Relaxed structures from a DFT study of Fe on Ga's site at the As core of the 90° Shockley partial in GaAs (F-43m)

They can include metastable forms and reference structures, such as a clean host or a free molecule. Learned potentials proposed many of the starting structures, and made any amorphous part.

The defect in the dipole's cell (As288FeGa287, net moment 3 μB), relaxed in r2SCAN:
576
Lattice="19.6274 -19.6999 0.0151 21.968 19.6999 -0.0305 0 0 16.0337" pbc="T T T"
Ga 22.723 -15.993 0.009
As 15.673 -13.54 0.017
As 22.622 -13.537 0.007
Ga 17.987 -12.716 0.013
As 17.966 -10.252 0.008
As 10.977 -10.246 0.018
Ga 20.283 -9.436 0.006
As 20.321 -6.976 0.006
As 27.201 -6.988 0
Ga 22.638 -6.153 0.002
Ga 29.506 -6.196 0.019
Ga 8.599 -6.121 0.015
Ga 15.701 -6.142 0.001
As 8.506 -3.66 0.016
As 22.759 -3.692 0
As 29.565 -3.74 0.013
Ga 3.813 -2.869 0.012
Ga 18.186 -2.869 0.001
Ga 25.079 -2.863 -0.007
As 18.525 -0.424 0.001
Ga 1.109 0.419 0.015
As 35.457 2.822 0.048
As 21.138 2.872 -0.005
As 14.354 3.002 -0.007
Ga 23.47 3.708 -0.008
Ga 16.641 3.753 -0.002
As 30.612 6.098 0.034
As 16.71 6.187 0.006
As 23.583 6.163 -0.003
Ga 19.005 6.993 -0.002
Ga 25.917 6.972 0.002
Ga 32.959 6.961 0.036
As 12.133 9.413 -0.012
As 19.024 9.439 0.002
As 25.951 9.435 -0.002
Ga 14.43 10.209 0.027
Ga 21.323 10.264 -0.007
Ga 28.279 10.255 0.01
As 21.283 12.719 -0.011
As 28.25 12.723 -0.007
Ga 16.689 13.469 -0.01
Ga 23.587 13.542 -0.014
As 23.476 15.998 -0.024
Ga 18.851 16.8 -0.023
As 3.458 -0.416 0.069
Ga 7.902 0.412 0.063
Ga 30.581 3.603 0.116
As 14.404 12.647 0.069
Ga 31.876 -3.001 0.218
Ga 13.892 0.619 0.258
As 32.434 -0.617 0.732
Ga 11.633 0.615 1.317
As 34.736 -0.603 1.739
Ga 12.177 -6.056 1.945
As 12.238 -3.57 1.856
As 28.776 -0.483 1.947
Ga 24.321 0.427 1.932
As 10.968 2.935 1.898
Ga 8.701 7.015 1.948
As 16.981 -16.814 2.009
Ga 19.28 -15.987 2.013
As 19.167 -13.534 2.011
As 26.044 -13.503 1.989
Ga 14.432 -12.756 2.016
Ga 21.468 -12.715 2.008
As 14.466 -10.266 2.009
As 21.436 -10.26 2.007
As 28.306 -10.255 1.99
Ga 30.615 -9.504 2.002
Ga 9.821 -9.391 2.029
Ga 16.794 -9.436 2.014
Ga 23.737 -9.433 2.007
As 30.606 -7.078 2.008
As 16.839 -6.965 2.018
As 23.765 -6.982 2.005
As 9.828 -6.897 2.016
Ga 19.174 -6.154 2.012
Ga 26.07 -6.175 2.001
As 5.026 -3.673 2.024
As 19.302 -3.692 2.017
As 26.16 -3.72 1.997
Ga 35.106 -3.016 2.006
Ga 21.639 -2.858 2.002
Ga 28.463 -2.935 2.011
Ga 14.677 -2.816 1.98
As 21.965 -0.41 1.983
Ga 17.491 0.419 2.028
Ga 39.274 0.437 1.967
As 4.239 2.873 1.998
As 17.713 2.873 2.004
As 24.629 2.873 1.986
Fe 34.098 3.552 1.986
Ga 20.019 3.701 2.002
Ga 27.004 3.667 1.997
Ga 6.49 3.758 1.961
Ga 13.212 3.824 1.973
As 34.096 6.03 1.995
As 27.091 6.137 2
As 13.27 6.241 2.003
As 20.128 6.156 2.002
Ga 29.446 6.934 2.04
Ga 15.576 6.987 2.011
Ga 22.438 6.987 2.002
As 15.581 9.422 2.026
As 22.474 9.445 2
As 29.466 9.427 2.013
Ga 17.872 10.243 2.008
Ga 24.791 10.268 2
As 17.833 12.689 2.006
As 24.763 12.73 1.994
Ga 20.119 13.525 1.995
Ga 27.082 13.564 2
As 20.007 15.976 1.982
Ga 22.286 16.817 1.978
As 21.966 19.272 1.98
Ga 32.891 -6.294 2.115
Ga 7.345 -2.8 2.062
As 15.194 -0.401 2.062
Ga 4.643 0.427 2.061
As 31.705 2.754 2.144
As 32.857 -3.866 2.24
As 7.03 -0.345 2.2
Ga 31.008 0.416 2.445
As 11.755 -0.363 3.65
Ga 11.181 -2.759 3.915
As 38.082 -0.431 3.913
Ga 27.637 0.407 3.902
Ga 35.706 0.457 3.886
As 35.413 2.878 3.934
Ga 9.858 3.808 3.929
As 9.845 6.237 3.945
As 20.441 -16.823 4.015
Ga 22.728 -15.991 4.018
As 15.67 -13.551 4.007
As 22.616 -13.542 4.013
Ga 17.985 -12.723 4.011
Ga 24.905 -12.719 4.007
As 10.978 -10.257 4.029
As 17.968 -10.262 4.012
As 24.864 -10.274 4.008
Ga 27.158 -9.476 3.999
Ga 13.301 -9.392 4.002
Ga 20.285 -9.443 4.011
As 20.324 -6.984 4.01
As 27.157 -7.043 4.005
As 13.323 -6.9 3.983
Ga 29.466 -6.331 4.011
Ga 22.637 -6.155 4.007
Ga 15.678 -6.112 4.02
Ga 8.674 -6.01 4.027
As 29.458 -3.918 4
As 36.237 -3.764 4.028
As 22.755 -3.699 4.003
As 15.775 -3.643 4.03
As 8.697 -3.499 4.03
Ga 3.787 -2.881 4.017
Ga 18.157 -2.85 4.017
Ga 25.07 -2.876 3.998
As 3.45 -0.425 4.016
As 25.338 -0.424 3.973
Ga 1.128 0.424 3.992
Ga 20.866 0.423 4.019
As 28.129 2.828 4.03
As 14.287 2.877 3.96
As 21.15 2.873 4.003
As 7.575 2.996 3.988
Ga 16.583 3.69 4.003
Ga 23.484 3.703 3.995
Ga 37.734 3.681 3.986
As 16.682 6.143 4.013
As 23.596 6.164 4
Ga 32.962 6.946 3.973
Ga 12.137 7.022 4.005
Ga 18.983 6.964 4.006
Ga 25.93 6.983 4
As 12.129 9.447 4.01
As 19.013 9.416 4.007
As 25.972 9.455 4
Ga 14.439 10.199 4.038
Ga 21.312 10.251 4.004
Ga 28.306 10.294 4.008
As 21.274 12.706 3.999
As 28.308 12.781 3.998
Ga 16.689 13.488 4.017
Ga 23.576 13.531 3.995
As 23.458 15.986 3.985
Ga 18.853 16.822 3.979
As 18.513 -0.406 4.071
Ga 14.055 0.409 4.052
Ga 30.556 3.597 4.109
As 30.607 6.092 4.069
As 14.423 12.626 4.078
Ga 31.667 -3.035 4.241
Ga 8.061 0.609 4.275
As 31.147 -0.633 4.764
Ga 10.314 0.607 5.339
As 28.847 -0.623 5.76
As 34.78 -0.479 5.918
Ga 39.253 0.422 5.923
As 10.943 2.928 5.91
As 16.973 -16.824 6.014
Ga 19.276 -15.996 6.02
As 19.159 -13.541 6.018
As 26.043 -13.501 6.025
Ga 14.505 -12.711 6.009
Ga 21.464 -12.722 6.019
As 21.429 -10.266 6.018
As 28.308 -10.257 6.003
As 14.483 -10.239 6.003
Ga 30.61 -9.48 6.031
Ga 9.82 -9.396 6.029
Ga 16.811 -9.428 6.013
Ga 23.729 -9.443 6.01
As 30.604 -7.051 6.039
As 16.852 -6.966 6.01
As 23.753 -6.993 6.013
As 9.828 -6.903 6.029
Ga 19.184 -6.154 6.013
Ga 26.058 -6.202 6.011
Ga 12.174 -6.059 6.007
As 26.125 -3.757 6.011
As 5.002 -3.701 6.013
As 19.312 -3.697 6.009
As 12.227 -3.567 6.004
Ga 28.424 -3.026 5.986
Ga 21.648 -2.864 6.01
Ga 35.079 -2.938 6.014
Ga 7.311 -2.822 6.013
As 21.977 -0.417 6.017
Ga 4.477 0.424 6.047
Ga 24.299 0.438 5.998
As 4.235 2.881 6.009
As 17.694 2.867 6.012
As 24.611 2.882 6.011
Ga 13.233 3.722 5.972
Ga 20.013 3.69 6.005
Ga 26.968 3.697 6.004
Ga 34.264 3.678 5.995
Ga 6.498 3.76 6.018
As 20.124 6.148 6.009
As 34.154 6.147 5.997
As 13.257 6.168 5.993
As 27.08 6.158 6.013
Ga 8.707 7.006 5.966
Ga 15.556 6.964 6.018
Ga 22.437 6.976 6.004
Ga 29.431 6.963 6.04
As 15.575 9.404 6.039
As 22.471 9.434 6.006
As 29.459 9.444 6.021
Ga 17.87 10.224 6.011
Ga 24.788 10.254 6.004
As 17.84 12.669 6.008
As 24.754 12.715 5.998
Ga 20.119 13.53 6.001
Ga 27.071 13.541 5.996
As 20.008 15.986 5.987
Ga 22.29 16.825 5.988
As 21.981 19.284 5.963
Ga 32.899 -6.285 6.091
Ga 14.638 -2.787 6.056
As 6.765 -0.406 6.096
Ga 17.326 0.424 6.07
As 31.918 2.829 6.136
As 32.866 -3.854 6.17
As 14.93 -0.335 6.196
Ga 32.553 0.449 6.45
As 10.194 -0.392 7.654
Ga 10.821 -2.785 7.915
As 25.503 -0.421 7.938
Ga 27.901 0.419 7.896
Ga 35.929 0.393 7.875
Ga 9.872 3.777 7.928
As 20.439 -16.824 8.026
Ga 22.726 -15.992 8.027
As 15.679 -13.535 8.023
As 22.622 -13.537 8.023
Ga 17.997 -12.713 8.026
Ga 24.903 -12.677 8.017
As 10.982 -10.259 8.036
As 17.967 -10.251 8.023
As 24.877 -10.234 8.017
Ga 13.314 -9.423 8.012
Ga 20.285 -9.435 8.022
Ga 27.181 -9.435 8.007
As 20.322 -6.975 8.022
As 27.201 -6.988 8.017
As 13.353 -6.946 7.991
Ga 22.639 -6.152 8.019
Ga 29.505 -6.197 8.036
Ga 8.599 -6.122 8.034
Ga 15.701 -6.144 8.017
As 36.227 -3.793 8.002
As 8.506 -3.661 8.034
As 15.827 -3.685 8.014
As 22.761 -3.692 8.018
As 29.563 -3.741 8.029
Ga 3.813 -2.869 8.029
Ga 18.186 -2.87 8.018
Ga 25.082 -2.862 8.01
As 18.525 -0.424 8.018
As 38.229 -0.437 7.961
Ga 1.111 0.419 8.032
Ga 20.849 0.424 8.002
As 35.446 2.826 8.01
As 7.629 2.886 7.999
As 21.138 2.872 8.014
As 28.189 2.857 7.98
As 14.354 3.002 8.01
Ga 23.47 3.708 8.013
Ga 37.759 3.705 7.998
Ga 16.64 3.753 8.015
As 30.607 6.101 8.045
As 9.84 6.209 7.964
As 16.71 6.187 8.023
As 23.584 6.163 8.015
Ga 32.949 6.947 8.006
Ga 12.138 6.984 7.995
Ga 19.005 6.993 8.014
Ga 25.917 6.973 8.018
As 12.133 9.414 8.005
As 19.024 9.439 8.019
As 25.95 9.436 8.015
Ga 14.43 10.209 8.043
Ga 21.323 10.265 8.01
Ga 28.278 10.254 8.026
As 21.283 12.72 8.006
As 28.25 12.722 8.01
Ga 16.689 13.467 8.006
Ga 23.587 13.542 8.003
As 23.476 15.998 7.993
Ga 18.849 16.8 7.994
As 3.458 -0.417 8.087
Ga 7.903 0.412 8.079
Ga 30.602 3.614 8.091
As 14.404 12.647 8.085
Ga 31.874 -3.01 8.231
Ga 13.892 0.619 8.275
As 32.432 -0.622 8.737
Ga 11.634 0.615 9.332
As 34.726 -0.615 9.755
As 12.237 -3.572 9.873
Ga 24.326 0.428 9.948
As 10.968 2.934 9.915
As 16.985 -16.817 10.025
Ga 19.288 -15.985 10.03
As 19.169 -13.533 10.028
As 26.045 -13.503 10.006
Ga 14.473 -12.752 10.032
Ga 21.472 -12.714 10.025
As 14.466 -10.266 10.026
As 21.438 -10.259 10.023
As 28.306 -10.255 10.007
Ga 30.615 -9.504 10.019
Ga 9.822 -9.401 10.046
Ga 16.799 -9.438 10.031
Ga 23.738 -9.432 10.024
As 30.606 -7.078 10.025
As 16.839 -6.967 10.035
As 23.768 -6.98 10.022
As 9.829 -6.904 10.033
Ga 19.175 -6.154 10.028
Ga 26.072 -6.172 10.018
Ga 12.178 -6.059 9.962
As 5.026 -3.674 10.041
As 19.303 -3.693 10.034
As 26.165 -3.716 10.015
Ga 35.106 -3.033 10.023
Ga 21.641 -2.858 10.019
Ga 28.47 -2.929 10.03
Ga 14.677 -2.817 9.997
As 28.791 -0.474 9.965
As 21.968 -0.41 10
Ga 17.49 0.419 10.045
Ga 39.273 0.432 9.984
As 4.242 2.874 10.015
As 17.712 2.873 10.021
As 24.638 2.873 10.003
Ga 34.165 3.569 10.022
Ga 20.017 3.702 10.019
Ga 27.017 3.667 10.014
Ga 6.493 3.759 9.977
Ga 13.212 3.824 9.99
As 27.093 6.137 10.017
As 34.103 6.07 10.011
As 13.269 6.241 10.02
As 20.128 6.156 10.019
Ga 8.702 7.015 9.964
Ga 15.575 6.988 10.027
Ga 22.438 6.987 10.019
As 15.581 9.422 10.043
As 22.474 9.445 10.017
As 29.466 9.425 10.03
Ga 17.872 10.242 10.024
Ga 24.79 10.268 10.017
As 17.833 12.689 10.022
As 24.763 12.73 10.011
Ga 20.119 13.525 10.012
Ga 27.082 13.563 10.017
As 20.006 15.978 9.998
Ga 22.287 16.816 9.995
As 21.966 19.272 9.997
Ga 32.891 -6.297 10.132
Ga 7.345 -2.8 10.078
As 15.193 -0.402 10.079
Ga 4.645 0.427 10.078
Ga 29.446 6.935 10.058
As 7.031 -0.344 10.217
As 31.712 2.772 10.155
As 32.853 -3.868 10.257
Ga 31.039 0.397 10.471
As 11.753 -0.363 11.666
Ga 11.181 -2.759 11.931
As 38.08 -0.43 11.929
Ga 27.647 0.408 11.92
Ga 35.691 0.416 11.896
Ga 9.859 3.808 11.946
As 20.446 -16.823 12.03
Ga 22.732 -15.99 12.034
As 15.676 -13.547 12.034
As 22.617 -13.541 12.031
Ga 17.996 -12.722 12.032
Ga 24.906 -12.718 12.025
As 10.983 -10.269 12.045
As 17.969 -10.261 12.03
As 24.864 -10.273 12.025
Ga 27.159 -9.475 12.016
Ga 13.305 -9.396 12.024
Ga 20.286 -9.442 12.028
As 20.325 -6.983 12.027
As 27.158 -7.042 12.023
As 13.323 -6.903 12
Ga 29.467 -6.33 12.029
Ga 22.638 -6.154 12.024
Ga 15.679 -6.114 12.037
Ga 8.674 -6.011 12.042
As 29.46 -3.916 12.019
As 36.237 -3.768 12.047
As 22.758 -3.698 12.02
As 15.775 -3.645 12.046
As 8.697 -3.5 12.045
Ga 3.788 -2.882 12.033
Ga 18.157 -2.851 12.034
Ga 25.073 -2.874 12.015
As 3.451 -0.425 12.032
As 25.345 -0.422 11.989
Ga 1.129 0.423 12.01
Ga 20.866 0.423 12.035
As 28.154 2.829 12.043
As 14.286 2.877 11.977
As 21.15 2.873 12.018
As 35.418 2.857 12.015
As 7.576 2.996 12.005
Ga 16.582 3.69 12.02
Ga 23.485 3.703 12.009
Ga 37.758 3.693 11.995
As 16.682 6.143 12.03
As 9.845 6.237 11.962
As 23.597 6.164 12.016
Ga 32.951 6.932 12.036
Ga 12.137 7.022 12.022
Ga 18.983 6.964 12.022
Ga 25.931 6.984 12.019
As 12.129 9.447 12.027
As 19.012 9.416 12.023
As 25.972 9.455 12.017
Ga 21.311 10.251 12.021
Ga 28.305 10.292 12.027
As 21.274 12.706 12.015
As 28.308 12.78 12.015
Ga 16.69 13.484 12.035
Ga 23.576 13.53 12.012
As 23.459 15.985 12.001
Ga 18.852 16.82 11.996
As 18.513 -0.406 12.087
Ga 14.054 0.409 12.069
As 30.602 6.093 12.092
Ga 14.439 10.198 12.055
As 14.422 12.626 12.096
Ga 30.587 3.605 12.164
Ga 31.669 -3.037 12.263
Ga 8.061 0.609 12.291
As 31.156 -0.634 12.793
Ga 10.315 0.607 13.357
As 28.849 -0.621 13.781
As 34.778 -0.485 13.941
Ga 39.253 0.421 13.945
As 10.942 2.928 13.927
As 16.976 -16.825 14.028
Ga 19.278 -15.996 14.032
As 19.159 -13.541 14.04
As 26.043 -13.501 14.042
Ga 14.505 -12.711 14.044
Ga 21.464 -12.722 14.037
As 21.429 -10.266 14.035
As 28.308 -10.257 14.02
As 14.483 -10.239 14.025
Ga 30.609 -9.48 14.048
Ga 9.819 -9.397 14.047
Ga 16.812 -9.428 14.033
Ga 23.73 -9.443 14.028
As 16.852 -6.966 14.027
As 23.754 -6.993 14.03
As 9.827 -6.903 14.043
Ga 19.184 -6.154 14.03
Ga 26.058 -6.201 14.029
Ga 12.174 -6.059 14.024
As 26.126 -3.756 14.028
As 5.003 -3.701 14.03
As 19.312 -3.697 14.025
As 12.227 -3.567 14.02
Ga 28.426 -3.024 14.005
Ga 21.648 -2.864 14.026
Ga 35.079 -2.942 14.034
Ga 7.311 -2.822 14.029
As 21.977 -0.417 14.032
Ga 24.298 0.438 14.012
As 4.235 2.881 14.027
As 17.694 2.867 14.028
As 24.613 2.882 14.022
Ga 13.233 3.722 13.989
Ga 20.013 3.69 14.02
Ga 26.972 3.696 14.016
Ga 6.499 3.76 14.035
As 20.124 6.149 14.025
As 34.155 6.146 14.043
As 13.257 6.168 14.01
As 27.08 6.157 14.03
Ga 8.707 7.006 13.983
Ga 15.556 6.964 14.035
Ga 22.437 6.976 14.02
As 22.471 9.434 14.022
As 29.459 9.443 14.039
Ga 17.87 10.224 14.028
Ga 24.788 10.254 14.021
As 17.84 12.668 14.027
As 24.754 12.715 14.015
Ga 20.119 13.529 14.017
Ga 27.071 13.541 14.013
As 20.008 15.986 14.004
Ga 22.29 16.824 14.004
As 21.981 19.283 13.978
As 30.603 -7.052 14.056
Ga 32.899 -6.286 14.111
Ga 14.638 -2.787 14.073
As 6.766 -0.406 14.112
Ga 4.477 0.424 14.064
Ga 17.325 0.424 14.086
Ga 34.269 3.678 14.093
Ga 29.431 6.962 14.074
As 15.575 9.404 14.056
As 32.866 -3.855 14.192
As 14.93 -0.335 14.212
As 31.919 2.833 14.187
Ga 32.556 0.451 14.486
As 10.194 -0.392 15.672
Ga 10.821 -2.785 15.932
Ga 27.89 0.42 15.916
Ga 35.94 0.418 15.882
Ga 9.872 3.777 15.946
As 20.435 -16.824 16.042
Ga 24.902 -12.677 16.034
As 24.877 -10.234 16.034
Ga 13.311 -9.419 16.034
Ga 27.181 -9.435 16.024
As 13.353 -6.943 16.008
As 36.228 -3.793 16.022
As 15.827 -3.684 16.03
As 25.496 -0.422 15.954
As 38.23 -0.442 15.979
Ga 20.848 0.424 16.017
As 7.628 2.885 16.016
As 28.172 2.857 15.995
Ga 37.744 3.693 16.007
As 9.84 6.209 15.981
Ga 12.138 6.984 16.012
